Relaxed structures: Fm-3m ThN(100) on Fm-3m SrO(100)

5 cells of ThN(100) on 5 of SrO(100), with [03-1] along [01-3]; the film is strained by −0.2% and −0.2% in the plane and +0.4% along its normal. The learned potential PET-MAD placed the film on the substrate, for up to three pairs of terminations. DFT then relaxed up to 6 Å on each side of the interface, with the rest of the substrate held and the rest of the film rigid, and the same atoms of each slab alone.

The interface (25 N, 35 O, 35 Sr and 25 Th atoms), relaxed in r2SCAN+rVV10:
120
Lattice="3.6408 7.2816 0 -7.2816 3.6408 0 0 0 43.2" pbc="T T F"
Sr 0 0 7.273
O -1.821 1.816 7.343
Sr -3.641 3.641 7.273
Sr 0 3.641 7.273
O -5.462 5.457 7.343
O -1.822 5.457 7.343
O 1.819 5.457 7.343
Sr -3.641 7.282 7.273
Sr 0 7.282 7.273
O -1.822 9.098 7.343
O -0.001 0.001 9.824
Sr -1.82 1.822 9.823
O -3.642 3.642 9.824
O -0.001 3.642 9.824
Sr -5.461 5.463 9.823
Sr -1.82 5.463 9.823
Sr 1.821 5.463 9.823
O -3.642 7.283 9.824
O -0.001 7.283 9.824
Sr -1.82 9.104 9.823
Sr 0 0 12.404
O -1.82 1.82 12.404
Sr -3.641 3.641 12.404
Sr 0 3.641 12.404
O -5.461 5.461 12.404
O -1.82 5.461 12.404
O 1.82 5.461 12.404
Sr -3.641 7.282 12.404
Sr 0 7.282 12.404
O -1.82 9.102 12.404
O 0 0 14.978
Sr -1.82 1.82 14.978
O -3.641 3.641 14.978
O 0 3.641 14.978
Sr -5.461 5.461 14.978
Sr -1.82 5.461 14.978
Sr 1.82 5.461 14.978
O -3.641 7.282 14.978
O 0 7.282 14.978
Sr -1.82 9.102 14.978
Sr 0 0 17.553
O -1.82 1.82 17.553
Sr -3.641 3.641 17.553
Sr 0 3.641 17.553
O -5.461 5.461 17.553
O -1.82 5.461 17.553
O 1.82 5.461 17.553
Sr -3.641 7.282 17.553
Sr 0 7.282 17.553
O -1.82 9.102 17.553
Sr -1.847 1.798 20.122
O 0.008 3.626 20.142
O -7.248 3.667 20.134
Sr -5.491 5.466 20.076
Sr -1.802 5.476 20.124
Sr 1.8 5.504 20.121
O -0.034 7.285 20.09
Sr -1.821 9.095 20.12
O -3.677 3.698 20.174
O -3.677 7.246 20.166
O -1.917 1.839 22.535
O 1.84 5.548 22.546
Sr -0.057 3.633 22.638
Sr -3.614 3.702 22.647
Sr -3.71 7.299 22.625
O -1.878 9.062 22.591
O -1.771 5.418 22.666
Sr -3.609 10.867 22.699
Sr -0.054 7.33 22.757
O -5.561 5.529 23.03
Th -5.858 5.689 25.582
N -0.441 7.504 25.604
N -6.354 3.202 25.671
N -3.407 5.315 25.725
N -1.153 2.483 25.761
N 1.71 4.572 25.773
Th -0.951 5.014 25.753
Th 2.047 7.112 25.818
Th -3.726 2.719 25.874
Th -2.96 7.989 25.854
N -0.838 4.954 28.245
N -5.937 5.719 28.219
Th -1.181 2.428 28.301
N -3.736 2.816 28.303
Th -6.301 3.182 28.308
Th 1.696 4.6 28.302
Th -3.401 5.349 28.308
N 2.081 7.161 28.262
Th -0.477 7.515 28.313
N -3.058 7.885 28.299
N -1.206 2.43 30.864
Th -3.754 2.794 30.864
N -6.303 3.158 30.864
N 1.707 4.615 30.864
Th -0.842 4.979 30.864
N -3.39 5.343 30.864
Th -5.939 5.707 30.864
Th 2.071 7.163 30.864
N -0.478 7.527 30.864
Th -3.026 7.891 30.864
Th -1.202 2.425 33.371
Th -6.3 3.153 33.371
Th 1.71 4.609 33.371
Th -3.387 5.338 33.371
Th -0.474 7.522 33.371
N -3.752 2.793 33.512
N -0.84 4.978 33.512
N -5.937 5.706 33.512
N 2.073 7.162 33.512
N -3.024 7.891 33.512
N -1.203 2.433 35.824
N -6.3 3.161 35.824
N 1.71 4.618 35.824
N -3.387 5.346 35.824
N -0.475 7.53 35.824
Th -3.749 2.787 35.895
Th -0.836 4.972 35.895
Th -5.933 5.7 35.895
Th 2.077 7.156 35.895
Th -3.021 7.884 35.895

The strained slab of Fm-3m ThN(100) alone (25 N and 25 Th atoms), relaxed in r2SCAN+rVV10:
50
Lattice="3.6408 7.2816 0 -7.2816 3.6408 0 0 0 24" pbc="T T F"
N -1.349 2.528 6.851
Th -3.898 2.892 6.913
N -6.446 3.256 6.85
N 1.564 4.713 6.851
Th -0.985 5.076 6.913
N -3.533 5.441 6.851
Th -6.082 5.804 6.914
Th 1.928 7.261 6.913
N -0.621 7.625 6.851
Th -3.17 7.989 6.913
Th -1.349 2.527 9.444
N -3.898 2.892 9.382
Th -6.446 3.256 9.444
Th 1.564 4.712 9.444
N -0.985 5.076 9.382
Th -3.534 5.44 9.444
N -6.082 5.804 9.382
N 1.927 7.261 9.382
Th -0.621 7.625 9.444
N -3.17 7.989 9.382
N -1.349 2.527 12
Th -3.897 2.891 12
N -6.446 3.255 12
N 1.564 4.712 12
Th -0.985 5.076 12
N -3.533 5.44 12
Th -6.082 5.804 12
Th 1.928 7.26 12
N -0.621 7.624 12
Th -3.169 7.988 12
Th -1.346 2.522 14.507
Th -6.443 3.25 14.507
Th 1.567 4.706 14.507
Th -3.53 5.434 14.507
Th -0.617 7.619 14.507
N -3.895 2.89 14.647
N -0.983 5.075 14.647
N -6.08 5.803 14.647
N 1.93 7.259 14.647
N -3.167 7.988 14.647
N -1.346 2.53 16.959
Th -3.892 2.884 17.03
N -6.443 3.258 16.959
N 1.567 4.715 16.959
Th -0.979 5.069 17.03
N -3.53 5.443 16.959
Th -6.076 5.797 17.03
Th 1.933 7.253 17.03
N -0.618 7.627 16.959
Th -3.164 7.981 17.03
